Relaxed surfaces of MgZn3O4 (I4/mmm)

Miller indices refer to the conventional cell with roughly a = 4.3 Å, c = 8.5 Å. A slab's termination, or an adsorbate's site, needn't be the most stable one. Unless it was free, the lattice is the bulk crystal's, which may come from another functional.

A (001) slab (3 Mg, 12 O and 9 Zn atoms), relaxed in r2SCAN with the first 8 atoms held:
24
Lattice="4.2503 0 0 0 4.2503 0 0 0 24.9958" pbc="T T F"
Zn 2.125 0 11.447
Zn 0 2.125 11.447
O 2.125 2.125 11.419
O 0 0 11.475
Mg 0 0 13.577
O 2.125 0 13.577
O 0 2.125 13.577
Zn 2.125 2.125 13.577
O 0 0 7.154
Zn 2.125 0 7.208
Zn 0 2.125 7.208
O 2.125 2.125 7.2
Zn 0 0 9.309
O 2.125 0 9.32
O 0 2.125 9.32
Mg 2.125 2.125 9.315
O 0 0 15.672
Zn 2.125 0 15.715
Zn 0 2.125 15.715
O 2.125 2.125 15.725
Zn 0 0 17.785
Mg 2.125 2.125 17.795
O 2.125 0 17.854
O 0 2.125 17.854

A (105) slab (7 Mg, 28 O and 21 Zn atoms), relaxed in r2SCAN with the first 24 atoms held:
56
Lattice="4.2503 0 0 -2.1252 11.4477 0 0 0 26.5756" pbc="T T F"
O 0 3.951 11.088
Zn 2.125 3.962 11.113
Zn 0 8.699 11.509
O 2.125 8.699 11.509
Zn 0 1.989 11.904
O 2.125 1.999 11.93
O 0 6.727 12.299
Mg 2.125 6.727 12.299
O 0 0.006 12.669
Zn 2.125 0.016 12.695
Zn 0 4.754 13.09
O 2.125 4.754 13.09
O 0 9.502 13.511
Zn 2.125 9.491 13.485
O 0 2.781 13.881
Mg 2.125 2.781 13.881
Zn 0 7.519 14.276
O 2.125 7.509 14.25
Zn 0 0.809 14.671
O 2.125 0.809 14.671
Zn 2.125 5.546 15.067
O 0 5.557 15.093
Mg 0 10.284 15.462
O 2.125 10.284 15.462
O 0 2.108 7.296
Zn 2.125 2.078 7.371
O 2.125 0.157 7.948
Zn 0 0.216 7.979
Zn 0 9.769 8.772
O 2.125 9.785 8.783
Mg 0 2.941 9.166
O 2.125 3.013 9.157
O 0 7.853 9.493
Zn 2.125 7.872 9.551
O 0 1.096 10.01
Zn 2.125 1.104 9.984
Zn 0 5.99 10.369
O 2.125 5.982 10.357
Mg 2.125 10.621 10.738
O 0 10.625 10.751
Zn 0 3.627 15.844
O 2.125 3.597 15.798
O 0 8.278 16.225
Zn 2.125 8.253 16.192
O 0 1.702 16.603
Zn 2.125 1.67 16.595
Mg 0 6.358 17.002
O 2.125 6.375 17.059
O 0 11.176 17.382
Zn 2.125 11.218 17.421
Zn 2.125 4.443 17.775
O 0 4.463 17.834
Mg 0 2.534 18.531
O 2.125 2.573 18.598
Zn 2.125 0.635 19.168
O 0 0.607 19.258
